Relaxed crystal structures

Er4PSe3 (Cmmm), relaxed in r2SCAN:
{"group": "Cmmm", "cell": {"a": 8.062, "b": 11.346, "c": 3.975}, "sites": [["Er", "4g", 0.2701, 0, 0], ["Er", "4j", 0, 0.2629, 0.5], ["P", "2c", 0.5, 0, 0.5], ["Se", "2d", 0, 0, 0.5], ["Se", "4e", 0.25, 0.25, 0]]}

ErPtP (P-6m2), relaxed in r2SCAN:
{"group": "P-6m2", "cell": {"a": 4.085, "c": 3.842}, "sites": [["Er", "1a", 0, 0, 0], ["Pt", "1d", "1/3", "2/3", 0.5], ["P", "1f", "2/3", "1/3", 0.5]]}

Er5P4S (I4/m), relaxed in r2SCAN:
{"group": "I4/m", "cell": {"a": 8.816, "c": 5.568}, "sites": [["Er", "2a", 0, 0, 0], ["Er", "8h", 0.1962, 0.3984, 0], ["P", "8h", 0.1006, 0.7015, 0], ["S", "2b", 0, 0, 0.5]]}

ErIrP (I41md), relaxed in r2SCAN:
{"group": "I4_1md", "cell": {"a": 3.916, "c": 14.246}, "sites": [["Er", "4a", 0, 0, 0], ["Ir", "4a", 0, 0, 0.4131], ["P", "4a", 0, 0, 0.5763]]}

ErIrP (Pnma), relaxed in r2SCAN:
{"group": "Pnma", "cell": {"a": 6.647, "b": 4.014, "c": 7.457}, "sites": [["Er", "4c", 0.0208, 0.25, 0.6804], ["Ir", "4c", 0.1543, 0.25, 0.0615], ["P", "4c", 0.7776, 0.25, 0.1184]]}

ErIrP (Pnma), relaxed in PBEsol:
{"group": "Pnma", "cell": {"a": 6.59, "b": 3.989, "c": 7.415}, "sites": [["Er", "4c", 0.0207, 0.25, 0.6795], ["Ir", "4c", 0.1526, 0.25, 0.061], ["P", "4c", 0.7774, 0.25, 0.1196]]}

Er5P4Se (Immm), relaxed in r2SCAN:
{"group": "Immm", "cell": {"a": 3.967, "b": 5.613, "c": 19.904}, "sites": [["Er", "2a", 0, 0, 0], ["Er", "4i", 0, 0, 0.1994], ["Er", "4i", 0, 0, 0.3926], ["P", "4j", 0.5, 0, 0.0989], ["P", "4j", 0.5, 0, 0.2989], ["Se", "2d", 0.5, 0, 0.5]]}

Er5P4Se (R-3m), relaxed in r2SCAN:
{"group": "R-3m", "cell": {"a": 3.971, "c": 48.788}, "sites": [["Se", "3a", 0, 0, 0], ["Er", "6c", 0, 0, 0.1017], ["P", "6c", 0, 0, 0.1997], ["Er", "6c", 0, 0, 0.2962], ["P", "6c", 0, 0, 0.4007], ["Er", "3b", 0, 0, 0.5]]}
